Relaxed structures: amorphous SiO2/HfO2 with an oxide layer of 75% P and 25% B

Each slab has the added oxide between SiO2 below and HfO2 above. Learned potentials melted, quenched and relaxed it. DFT then relaxed only its middle, for up to 12 steps.

A slab (B2Hf24O114P6Si24), relaxed in r2SCAN:
170
Lattice="10.5 0 0 0 10.5 0 0 0 30" pbc="T T F"
O 7.487 4.775 5.218
O 4.785 4.361 5.327
O 6.222 2.207 5.49
O 2.153 3.563 5.687
O 9.976 4.324 5.651
O 9.567 6.902 5.683
Si 6.265 3.812 5.776
O 1.538 8.068 5.903
O 0.274 1.742 5.976
Si 8.825 5.439 5.98
O 6.051 10.086 6.05
O 8.296 1.01 6.143
O 9.984 9.557 6.072
Si 0.625 3.317 6.221
Si 3.409 4.463 6.21
O 2.889 5.972 6.231
O 4.306 8.141 6.307
Si 10.488 8.053 6.421
Si 6.728 1.001 6.473
Si 9.77 0.587 6.564
Si 2.859 7.511 6.671
Si 5.507 8.925 7.053
O 6.395 3.799 7.396
O 8.242 5.737 7.467
O 6.797 7.999 7.491
O 3.838 4.085 7.744
O 0.604 3.731 7.775
O 6.477 1.127 8.101
O 0.049 7.833 8.072
O 9.853 0.628 8.171
Si 7.15 6.618 8.284
O 2.609 7.785 8.255
Si 5.287 4.387 8.406
O 4.895 9.647 8.371
O 5.663 5.964 8.472
Si 5.19 0.6 8.972
O 3.708 1.302 9.105
Si 0.797 4.139 9.338
O 0.999 5.743 9.389
Si 0.456 7.274 9.6
O 7.668 7.125 9.673
Si 9.971 0.488 9.754
O 5.308 3.632 9.812
Si 3.141 7.721 9.91
O 1.965 3.168 9.96
O 1.082 0.698 10.063
O 9.173 9.615 10.092
Si 2.457 1.613 10.161
O 5.928 0.268 10.348
O 9.963 3.96 10.251
O 1.636 8.122 10.388
O 9.085 1.582 10.551
O 3.437 6.249 10.626
Si 8.427 8.249 10.556
O 4.397 8.581 10.559
O 9.781 7.334 10.756
Si 8.966 3.071 11.126
O 7.501 3.744 11.153
Si 5.656 9.44 11.245
Si 5.89 3.686 11.323
O 7.11 8.693 11.463
O 3.13 1.297 11.601
O 5.252 4.991 12.043
O 5.477 2.366 12.107
Si 3.843 5.8 12.15
Si 4.466 1.195 12.565
O 5.13 10.193 12.568
O 9.392 3.029 12.739
O 2.732 5.036 13.036
O 4.124 7.188 12.988
O 7.805 1.155 13.504
P 8.459 2.402 13.839
O 3.984 1.466 14.061
O 3.24 9.224 14.086
O 7.452 3.615 14.217
B 2.304 4.901 14.374
P 3.96 7.917 14.355
O 1.078 5.401 14.748
O 1.028 1.21 14.913
O 5.406 8.053 14.884
Hf 2.803 0.42 15.155
O 9.287 2.412 15.154
O 3.076 4.197 15.277
O 3.143 7.122 15.376
O 6.208 5.247 15.568
P 7.343 4.222 15.684
Si 0.172 2.088 15.929
O 8.652 4.93 16.027
O 8.01 8.008 16.105
O 0.789 3.469 16.517
Hf 0.163 5.449 16.519
Hf 6.275 7.045 16.46
O 6.951 3.098 16.622
O 9.634 9.854 16.617
O 3.147 1.64 16.707
O 10.374 7.513 16.793
O 2.675 9.59 16.753
P 9.165 8.427 17.004
Hf 2.835 3.623 17.158
O 10.43 1.378 17.351
O 2.059 5.643 17.447
Hf 2.881 7.611 17.436
O 4.771 7.671 17.473
B 10.373 0.06 17.584
Hf 6.158 2.008 18.212
O 4.591 3.517 18.295
O 6.724 6.159 18.336
Hf 2.953 0.345 18.438
O 8.626 8.584 18.416
O 4.885 0.567 18.483
O 9.935 5.437 18.497
O 0.601 9.992 18.556
O 7.902 1.26 18.734
O 2.131 2.307 18.865
O 2.786 8.75 19.134
O 4.519 5.99 19.592
P 6.024 6.355 19.694
P 10.068 6.031 19.889
O 0.754 7.065 19.909
O 6.29 2.661 20.141
Hf 4.691 4.029 20.248
O 8.861 6.858 20.331
O 6.285 7.737 20.253
Hf 1.16 9.009 20.292
Hf 8.073 8.741 20.383
O 2.341 0.344 20.6
Hf 8.06 1.674 20.629
O 10.02 2.053 20.63
Hf 1.435 2.314 20.72
O 6.447 5.226 20.724
O 2.846 3.997 20.846
O 10.246 4.896 20.882
O 9.839 9.76 20.884
O 6.987 10.387 20.873
O 1.218 3.514 22.516
O 4.721 3.511 22.514
O 8.215 3.513 22.513
O 1.222 8.764 22.52
O 4.716 8.763 22.514
O 8.217 8.762 22.516
O 1.218 0.792 22.712
O 4.716 0.791 22.713
O 8.217 0.789 22.71
O 1.219 6.042 22.71
O 4.718 6.04 22.708
O 8.219 6.041 22.71
Hf 2.968 4.928 22.996
Hf 6.467 4.928 22.997
Hf 9.967 4.929 22.998
Hf 2.967 10.177 23.002
Hf 6.466 10.178 22.998
Hf 9.968 10.179 23.001
Hf 1.218 2.265 24.1
Hf 4.717 2.265 24.101
Hf 8.216 2.266 24.098
Hf 1.22 7.513 24.102
Hf 4.718 7.514 24.098
Hf 8.218 7.514 24.101
O 2.966 1.118 24.527
O 6.468 1.119 24.523
O 9.967 1.12 24.525
O 2.969 3.56 24.472
O 6.468 3.562 24.474
O 9.965 3.561 24.471
O 2.969 6.367 24.523
O 6.468 6.369 24.522
O 9.969 6.369 24.525
O 2.971 8.809 24.478
O 6.465 8.811 24.473
O 9.967 8.81 24.476

A slab (B2Hf24O114P6Si24), relaxed in r2SCAN:
170
Lattice="10.5 0 0 0 10.5 0 0 0 30" pbc="T T F"
O 8.751 1.072 5.276
O 0.899 1.515 5.392
O 9.747 3.645 5.483
O 7.981 8.925 5.553
O 6.188 0.344 5.753
O 3.649 1.097 5.808
O 9.071 6.394 5.76
Si 9.928 2.061 5.863
Si 7.746 10.481 5.993
O 7.373 4.471 6.132
Si 8.949 4.845 6.265
Si 2.13 1.106 6.391
Si 8.864 7.868 6.435
O 10.311 8.581 6.514
Si 5.07 1.144 6.606
O 5.533 2.681 6.772
O 1.906 10.106 6.968
Si 6.373 3.944 7.283
O 9.815 1.931 7.492
O 2.064 2.247 7.524
O 8.029 0.079 7.599
O 5.334 5.141 7.623
Si 0.784 9.171 7.651
O 9.45 4.824 7.822
O 8.181 7.773 7.92
O 4.922 0.519 8.106
O 1.421 7.861 8.336
Si 9.256 0.728 8.431
O 7.304 3.575 8.576
O 10.433 10.126 8.663
O 3.167 4.187 8.773
Si 4.35 5.271 8.892
Si 2.384 2.801 8.988
O 3.718 6.763 8.972
Si 8.535 4.486 9.134
Si 7.875 7.428 9.452
Si 4.518 0.723 9.64
Si 2.261 7.19 9.569
O 7.93 5.855 9.676
O 3.324 1.779 9.789
O 1.04 2.938 9.812
O 8.73 1.099 9.902
O 3.984 9.705 9.905
O 5.294 4.997 10.122
O 6.462 7.815 10.169
O 9.043 8.165 10.278
O 9.295 3.898 10.404
O 1.684 5.929 10.396
O 5.604 1.116 10.753
Si 0.108 3.252 11.085
O 2.3 8.214 11.053
Si 3.686 9.192 11.37
Si 8.919 1.012 11.537
Si 5.184 4.789 11.708
Si 6.225 7.577 11.792
O 10.169 1.955 11.896
Si 2.083 5.247 11.88
Si 9.021 8.504 11.861
O 6.053 3.496 11.985
O 3.573 4.664 11.954
O 9.349 10.048 12.029
Si 6.05 1.892 12.141
O 0.915 4.196 12.106
O 4.853 8.395 12.08
O 7.588 1.451 12.292
O 5.876 6.099 12.335
O 3.17 10.398 12.269
O 10.29 7.659 12.419
O 7.601 8.064 12.485
Si 1.338 7.83 12.654
O 2.033 6.441 12.983
O 5.075 1.597 13.358
O 1.682 9.051 13.599
P 2.654 10.317 13.79
O 2.024 1.072 14.124
B 4.709 2.189 14.596
O 3.779 9.676 14.616
O 4.365 3.462 14.73
O 6.318 9.909 14.744
O 1.631 4.031 15.345
P 5.113 10.221 15.521
O 4.746 1.267 15.652
O 9.729 3.269 15.801
Hf 3.445 4.825 16.002
P 0.671 3.321 16.287
O 5.235 5.84 16.252
O 1.341 1.875 16.42
O 7.776 6.088 16.444
O 2.234 6.559 16.368
O 10.293 5.998 16.483
O 0.439 8.413 16.782
O 4.918 9.557 16.863
P 0.868 6.947 16.964
P 6.463 5.838 17.157
O 2.586 10.423 17.338
Hf 9.049 4.593 17.427
O 3.482 3.807 17.531
P 1.473 0.896 17.617
O 0.57 3.857 17.715
O 6.794 4.354 17.664
O 0.107 0.267 17.822
O 6.257 6.699 18.398
O 0.897 6.96 18.544
Hf 3.838 9.226 18.651
O 1.879 1.722 18.89
O 3.697 7.287 18.883
Hf 10.448 8.963 18.858
O 8.501 2.861 19.016
O 9.176 5.579 19.082
O 5.303 2.206 19.291
O 8.424 8.527 19.292
Hf 3.241 3.574 19.51
O 5.808 9.303 19.471
Hf 6.686 3.698 19.645
O 1.844 9.167 19.608
O 4.82 4.754 19.92
B 7.211 9.115 19.988
O 2.127 5.017 20.144
Hf 5.31 6.672 20.299
O 3.718 10.497 20.291
O 10.33 10.456 20.339
Hf 1.988 6.924 20.358
Hf 9.002 1.519 20.515
Hf 8.654 6.722 20.53
O 7.488 10.437 20.496
Hf 5.548 0.786 20.618
Hf 1.769 0.714 20.729
O 7.08 5.402 20.715
O 0.041 7.569 20.919
O 6.983 7.968 21.009
O 0.211 2.328 21.103
O 3.304 2.353 21.096
O 7.098 2.37 21.137
O 3.7 7.604 21.197
O 5.331 1.246 22.707
O 8.835 1.245 22.708
O 1.83 1.251 22.709
O 1.837 6.502 22.715
O 5.329 6.494 22.712
O 8.831 6.496 22.71
O 1.833 3.779 22.901
O 5.332 3.772 22.904
O 8.834 3.772 22.904
O 1.834 9.028 22.903
O 5.332 9.021 22.906
O 8.834 9.022 22.904
Hf 0.084 2.66 23.193
Hf 3.58 2.661 23.19
Hf 7.082 2.659 23.191
Hf 0.085 7.911 23.194
Hf 3.582 7.909 23.198
Hf 7.082 7.908 23.195
Hf 1.834 5.245 24.295
Hf 5.332 5.244 24.295
Hf 8.833 5.243 24.293
Hf 1.834 10.497 24.294
Hf 5.334 10.495 24.292
Hf 8.835 10.495 24.293
O 0.081 1.288 24.668
O 3.581 1.29 24.662
O 7.082 1.287 24.664
O 0.085 4.096 24.721
O 3.581 4.096 24.719
O 7.083 4.095 24.718
O 0.08 6.537 24.665
O 3.583 6.538 24.674
O 7.081 6.537 24.668
O 0.085 9.346 24.721
O 3.583 9.349 24.722
O 7.083 9.346 24.718

A slab (B2Hf24O114P6Si24), relaxed in r2SCAN:
170
Lattice="10.5 0 0 0 10.5 0 0 0 31" pbc="T T F"
O 8.5 3.417 5.371
O 6.526 1.433 5.889
Si 7.221 2.867 6.29
O 3.839 0.305 6.459
O 5.876 3.805 6.503
Si 9.366 3.855 6.76
Si 5.399 0.698 6.855
O 9.153 5.465 6.913
O 0.466 3.497 6.98
O 6.089 9.77 7.123
O 1.533 9.385 7.31
Si 2.679 0.043 7.607
O 8.234 2.994 7.643
O 3.312 3.668 7.603
O 7.688 7.738 7.701
O 1.906 1.447 7.838
Si 4.943 3.433 7.814
Si 1.785 3.06 7.905
O 5.182 1.82 8.046
Si 8.811 6.591 8.033
O 10.291 7.312 8.226
Si 6.584 8.789 8.29
Si 1.046 8.331 8.489
O 2.461 7.602 8.932
O 5.242 8.067 8.913
O 5.672 4.279 8.994
O 3.459 9.999 8.953
O 8.081 5.749 9.231
O 7.314 9.8 9.339
O 1.367 3.552 9.402
Si 3.756 8.474 9.484
O 0.505 9.265 9.703
Si 6.742 5.089 9.942
O 9.73 3.095 10.83
Si 0.834 3.301 10.88
O 7.284 3.936 10.909
Si 7.627 9.734 10.941
O 6.148 6.208 10.984
O 3.652 8.434 11.103
Si 0.113 8.821 11.211
O 9.038 9.062 11.312
O 6.543 8.727 11.543
O 1.179 4.71 11.569
O 7.565 0.664 11.698
O 1.415 2.008 11.668
Si 8.643 3.875 11.729
O 0.391 7.294 11.685
O 1.028 9.848 12.03
O 9.259 5.296 12.19
Si 6.331 7.283 12.21
Si 0.29 5.817 12.36
Si 3.577 7.915 12.646
Si 0.878 0.83 12.655
O 2.813 6.491 12.701
O 9.827 0.952 13.027
Si 8.26 1.276 13.039
O 8.26 2.941 12.996
O 5.036 7.457 13.117
O 7.444 6.968 13.326
O 3.05 4.01 13.719
O 3.014 8.945 13.742
B 4.263 3.629 13.928
O 0.844 5.615 13.899
O 1.776 0.751 13.988
O 5.468 3.378 13.986
Si 2.463 5.57 13.988
O 7.492 1.142 14.421
O 7.899 4.971 14.646
Si 1.954 9.772 14.65
O 0.547 8.996 14.732
P 7.865 6.485 14.773
O 9.281 7.132 14.799
Hf 7.348 3.05 15.12
O 3.265 6.002 15.279
Si 10.106 8.183 15.793
O 4.109 1.393 15.928
O 7.063 6.919 15.946
O 9.003 3.023 16.181
O 2.45 10.007 16.181
O 9.121 9.169 16.607
O 6.25 3.199 16.712
O 0.505 7.336 16.78
P 3.464 0.482 16.861
Si 3.638 6.264 16.856
O 3.733 7.895 16.967
O 5.073 5.761 17.329
O 0.574 3.66 17.373
P 9.557 3.552 17.533
O 2.328 5.805 17.664
O 4.475 10.055 17.65
O 8.925 4.988 17.8
O 4.07 3.392 17.902
O 2.58 1.167 17.978
B 8.889 8.951 17.982
P 5.544 3.076 18.082
Hf 6.878 6.241 18.196
O 5.929 8.114 18.209
P 4.484 8.541 18.161
O 8.67 7.575 18.33
O 5.72 1.661 18.61
O 9.155 2.575 18.614
Hf 0.04 6.551 18.559
Hf 2.26 4.095 18.673
O 9.002 9.943 18.859
O 6.323 4.085 19
O 3.725 8.372 19.434
P 2.298 1.012 19.583
O 0.942 0.4 19.671
O 0.53 4.895 19.67
O 0.532 7.791 19.904
O 3.357 4.966 19.989
O 3.512 0.302 20.14
Hf 9.268 1.067 20.125
O 2.375 2.477 20.077
O 6.924 6.217 20.179
O 6.745 9.555 20.435
Hf 5.867 0.855 20.528
O 7.531 1.992 20.767
O 10.39 2.325 21.126
O 5.116 2.643 21.182
Hf 6.786 4.05 21.171
Hf 10.462 4.145 21.516
Hf 6.916 7.916 21.517
Hf 3.653 9.028 21.532
Hf 3.603 3.918 21.579
Hf 10.367 8.771 21.563
O 9.196 10.354 21.748
O 4.993 7.656 21.85
O 8.574 4.681 21.908
O 8.857 7.566 21.855
O 1.745 9.559 22.014
O 1.764 4.751 22.116
O 5.252 4.967 22.058
O 4.975 10.418 22.097
O 3.465 3.666 23.679
O 6.961 3.67 23.682
O 10.467 3.674 23.678
O 3.466 8.918 23.67
O 6.966 8.921 23.675
O 10.466 8.923 23.679
O 3.467 0.944 23.873
O 6.968 0.949 23.868
O 10.467 0.95 23.865
O 3.466 6.192 23.867
O 6.967 6.196 23.869
O 10.465 6.2 23.876
Hf 1.713 5.081 24.161
Hf 5.216 5.077 24.16
Hf 8.717 5.084 24.163
Hf 1.716 10.332 24.157
Hf 5.218 10.331 24.157
Hf 8.717 10.332 24.157
Hf 3.467 2.415 25.264
Hf 6.967 2.414 25.263
Hf 10.468 2.417 25.259
Hf 3.467 7.665 25.254
Hf 6.967 7.668 25.258
Hf 10.467 7.67 25.264
O 1.713 3.708 25.636
O 5.212 3.71 25.639
O 8.718 3.708 25.633
O 1.719 8.96 25.63
O 5.216 8.96 25.629
O 8.716 8.962 25.631
O 1.715 1.266 25.686
O 5.219 1.268 25.685
O 8.718 1.267 25.685
O 1.718 6.519 25.687
O 5.216 6.519 25.681
O 8.714 6.52 25.692

A slab (B2Hf24O114P6Si24), relaxed in r2SCAN:
170
Lattice="10.5 0 0 0 10.5 0 0 0 30" pbc="T T F"
O 8.848 3.365 5.338
O 1.021 2.878 5.358
O 9.662 0.844 5.489
O 3.728 3.622 5.524
O 1.872 5.429 5.545
O 8.934 8.699 5.486
O 8.555 5.945 5.568
O 5.6 1.878 5.826
O 6.349 4.383 5.82
Si 10.038 2.383 5.878
Si 2.183 3.877 5.954
Si 7.954 4.515 6.084
O 3.03 7.819 6.172
Si 8.817 10.15 6.221
Si 5.149 3.364 6.272
Si 9.135 7.288 6.287
O 4.617 9.996 6.341
O 7.244 10.468 6.337
Si 1.817 6.752 6.5
O 0.26 7.228 6.465
Si 5.798 0.552 6.717
Si 4.233 8.568 7.007
O 5.679 7.827 7.202
O 10.024 2.492 7.506
O 2.139 3.711 7.575
O 8.223 7.359 7.646
O 8.171 4.303 7.7
O 9.385 9.998 7.722
O 4.959 3.397 7.9
O 2.187 6.271 8.012
O 5.723 0.973 8.299
Si 9.48 3.697 8.448
Si 6.803 7.678 8.371
O 3.749 8.803 8.521
O 1.15 9.013 8.519
O 0.044 4.913 8.551
Si 1.66 4.864 8.607
Si 10.202 9.527 9.003
Si 5.271 2.318 9.071
O 6.334 6.343 9.202
Si 2.481 8.809 9.462
O 7.037 8.855 9.451
O 9.157 3.224 9.921
O 6.503 2.821 9.969
O 9.537 8.379 9.95
O 4.052 2.101 10.127
O 2.128 4.64 10.131
O 10.212 0.254 10.152
O 2.569 7.489 10.405
O 2.705 10.053 10.443
Si 8.079 8.413 10.632
Si 6.337 6.338 10.827
O 7.776 6.962 11.238
O 5.207 7.416 11.276
Si 6.535 3.314 11.507
Si 9.341 3.313 11.515
O 6.239 4.902 11.506
Si 3.636 7.339 11.643
Si 10.45 0.677 11.721
Si 2.392 4.713 11.739
Si 3.954 2.159 11.767
O 0.046 2.283 11.847
O 7.752 9.43 11.855
O 9.53 4.812 12.042
O 3.522 5.808 12.125
Si 2.694 10.041 12.079
O 7.929 2.862 12.156
O 2.847 3.243 12.188
O 1.138 10.33 12.337
O 5.378 2.618 12.368
O 3.656 0.755 12.475
O 3.261 8.603 12.603
O 1.218 5.233 12.679
O 9.269 0.408 12.884
B 10.402 5.451 12.885
P 8.56 9.578 13.187
O 9.588 8.451 13.259
O 9.966 6.223 13.884
B 10.13 7.538 14.354
O 7.617 9.563 14.365
O 1.061 7.949 14.565
O 5.955 6.804 14.695
O 2.027 10.385 14.685
P 1.773 9.093 15.315
O 9.344 7.707 15.591
Hf 7.266 7.944 15.733
O 3.276 8.476 15.653
O 9.04 1.764 15.941
O 3.197 5.117 15.895
Hf 5.252 5.524 16.007
O 5.56 9.1 16.637
O 1.121 9.152 16.721
O 1.185 3.875 16.847
O 6.923 6.254 16.869
P 4.2 8.421 16.892
O 5.675 3.752 17.044
P 2.11 5.079 16.972
O 1.353 6.397 17.126
P 9.665 1.53 17.23
O 4.424 6.958 17.215
O 0.701 1.19 17.28
Hf 10.204 7.625 17.585
O 8.031 8.443 17.713
O 9.012 0.394 18.141
O 3.484 9.016 18.137
O 6.861 1.817 18.264
O 9.678 2.686 18.346
P 6.348 3.258 18.344
O 2.819 4.702 18.35
O 9.287 6.122 18.44
O 2.936 1.444 18.488
Hf 1.579 10.222 18.593
Hf 1.387 2.904 18.7
O 7.396 4.322 18.721
Hf 7.054 10.1 18.739
Hf 7.17 6.667 18.854
O 0.369 8.749 19.056
O 6.147 8.339 19.419
O 5.224 3.185 19.473
O 5.419 5.905 19.478
O 5.341 0.03 19.726
O 0.712 1.133 19.843
O 0.531 4.191 19.925
Hf 9.187 4.751 20.02
Hf 9.276 1.383 20.114
Hf 4.065 1.477 20.086
Hf 3.884 4.995 20.098
Hf 4.269 8.506 20.156
O 8.019 10.341 20.444
O 3.113 6.818 20.525
O 2.913 10.069 20.467
O 2.883 3.145 20.568
O 8.075 6.398 20.614
O 8.3 3.032 20.652
O 4.112 1.401 22.238
O 9.359 1.398 22.218
O 4.11 4.899 22.237
O 9.359 4.893 22.222
O 4.112 8.395 22.236
O 9.36 8.398 22.22
O 1.584 1.397 22.425
O 6.831 1.394 22.422
O 1.585 4.893 22.428
O 6.83 4.895 22.416
O 1.586 8.398 22.427
O 6.831 8.394 22.413
Hf 2.702 3.145 22.723
Hf 7.948 3.145 22.7
Hf 2.703 6.646 22.721
Hf 7.95 6.644 22.7
Hf 2.7 10.147 22.72
Hf 7.948 10.144 22.699
Hf 0.107 1.394 23.808
Hf 5.367 1.393 23.82
Hf 0.111 4.892 23.81
Hf 5.367 4.894 23.817
Hf 0.111 8.395 23.808
Hf 5.368 8.392 23.815
O 1.259 3.142 24.244
O 4.072 3.149 24.197
O 6.515 3.146 24.233
O 9.317 3.144 24.175
O 1.258 6.645 24.237
O 4.071 6.646 24.197
O 6.516 6.644 24.231
O 9.318 6.645 24.174
O 1.256 10.145 24.241
O 4.071 10.147 24.192
O 6.515 10.139 24.233
O 9.315 10.15 24.174

A slab (B2Hf24O114P6Si24), relaxed in r2SCAN:
170
Lattice="10.5 0 0 0 10.5 0 0 0 30" pbc="T T F"
O 0.058 4.29 5.195
O 0.013 8.662 5.187
O 9.067 2.102 5.303
O 8.322 10.027 5.266
O 1.52 6.485 5.438
O 8.272 7.332 5.461
O 2.578 8.879 5.527
O 6.614 1.457 5.585
O 2.605 4.09 5.56
O 8.034 4.657 5.657
Si 9.034 8.709 5.836
Si 8.101 0.973 5.939
Si 9.26 3.594 5.864
Si 1.323 4.971 5.935
Si 1.286 8.006 5.915
O 4.25 2.17 6.044
O 4.821 10.1 5.95
O 4.728 7.453 6.081
Si 5.319 1.043 6.44
O 4.949 4.838 6.383
Si 3.943 8.838 6.377
Si 3.852 3.66 6.472
Si 8.076 6.075 6.464
Si 5.199 6.271 7.087
O 6.773 6.34 7.348
O 9.481 3.463 7.481
O 9.29 6.03 7.546
O 1.049 8.034 7.528
O 9.126 8.83 7.461
O 8.233 0.871 7.562
O 1.112 4.947 7.563
O 5.707 0.946 8.03
O 3.523 3.583 8.032
O 3.565 8.89 7.956
Si 10.117 4.784 8.185
O 4.507 6.543 8.534
Si 10.39 8.672 8.464
Si 7.152 0.854 8.781
O 1.491 1.993 8.809
O 0.343 10.126 8.993
Si 3.881 7.897 9.199
Si 2.789 2.89 9.262
O 7.352 2.165 9.706
Si 0.66 0.986 9.777
O 10.062 4.695 9.759
O 10.131 7.77 9.786
O 7.306 10.073 9.766
O 3.692 1.854 10.155
O 4.708 8.928 10.167
O 9.829 1.71 10.274
O 2.373 4.106 10.256
O 2.864 7.215 10.298
Si 8.411 2.13 10.935
O 1.568 0.694 11.099
Si 9.704 4.673 11.347
O 5.053 6.013 11.334
Si 9.653 7.66 11.327
Si 7.514 9.96 11.388
Si 2.983 1.373 11.548
B 5.411 4.765 11.52
O 8.566 3.568 11.624
O 8.532 8.752 11.648
O 5.696 3.596 11.688
O 9.167 6.165 11.661
Si 3.573 6.69 11.685
Si 4.664 9.3 11.742
O 8.004 0.906 11.93
Si 2.112 4.134 11.862
O 0.537 4.243 12.134
O 3.828 0.136 12.225
O 6.176 9.553 12.193
O 2.742 2.737 12.419
O 2.759 5.526 12.425
O 0.377 7.996 12.377
O 3.966 8.04 12.509
O 10.388 10.138 13.558
P 0.381 8.673 13.793
B 0.49 0.791 14.123
O 1.827 0.894 14.089
O 1.828 8.668 14.243
O 10.171 1.676 14.732
O 9.621 4.716 14.663
O 9.931 7.991 14.746
O 4.938 0.889 14.833
Hf 3.164 10.142 14.821
O 4.657 8.647 15.263
O 7.235 1.774 15.795
O 3.787 5.13 15.784
P 5.914 1.064 15.977
P 10.041 4.784 16.061
O 6.787 7.63 16.304
O 6.443 10.069 16.328
Hf 9.264 1.512 16.408
O 1.037 4.502 16.445
P 5.665 8.714 16.362
O 9.215 10.06 16.393
O 2.495 10.161 16.573
O 9.701 6.179 16.728
Hf 9.047 8.129 16.699
O 9.458 3.574 16.975
O 5.129 1.535 17.19
P 3.635 4.829 17.195
O 0.543 1.472 17.715
O 3.104 3.456 17.761
O 5.095 8.565 17.781
O 4.957 5.05 18.06
O 2.707 5.772 18.132
O 0.059 8.495 18.099
Hf 0.974 3.422 18.195
Hf 6.281 6.736 18.318
Hf 1.592 10.213 18.353
O 7.695 5.54 18.625
O 7.972 8.166 18.592
O 2.524 8.419 18.916
O 7.021 1.916 18.975
O 0.098 5.053 18.973
Hf 1.126 6.854 18.979
O 8.869 0.344 19.106
O 3.277 0.423 19.218
Hf 4.982 1.576 19.197
O 9.316 2.785 19.623
P 8.308 1.621 19.726
O 5.022 6.982 19.838
Hf 4.212 8.894 19.942
Hf 9.308 8.924 19.942
Hf 3.638 4.916 19.984
Hf 8.812 4.921 20.066
O 4.699 3.212 20.249
O 1.964 3.639 20.193
O 0.609 9.975 20.234
O 5.632 10.42 20.208
O 10.192 7.169 20.411
O 7.287 3.81 20.697
O 2.202 6.32 20.673
O 7.983 1.186 21.235
O 3.064 9.281 21.547
O 0.069 1.621 21.67
O 10.226 4.846 21.705
O 7.998 5.958 21.747
O 8.171 8.789 21.802
O 4.582 5.172 21.863
O 5.486 8.546 21.944
Hf 1.089 3.341 22.109
Hf 6.073 3.653 22.13
Hf 1.375 10.495 22.144
Hf 6.515 10.392 22.212
O 5.379 1.731 22.284
Hf 0.981 6.602 22.366
O 0.523 8.571 22.48
O 2.402 1.891 22.636
Hf 6.653 7.075 22.891
Hf 9.073 1.577 23.054
O 2.017 4.797 23.115
O 7.706 3.072 23.176
Hf 8.862 4.885 23.271
Hf 3.861 8.712 23.347
Hf 9.246 8.855 23.513
O 6.583 5.148 23.578
O 2.565 7.125 23.573
O 7.895 0.033 23.72
O 10.394 0.127 23.665
Hf 3.988 1.482 23.717
O 10.169 3.265 23.697
Hf 3.871 5.385 23.678
O 9.945 6.545 23.757
O 5.179 10.293 23.837
O 2.666 10.274 23.877
O 4.95 7.098 24.111
O 4.319 3.432 24.192
O 7.712 7.833 24.284
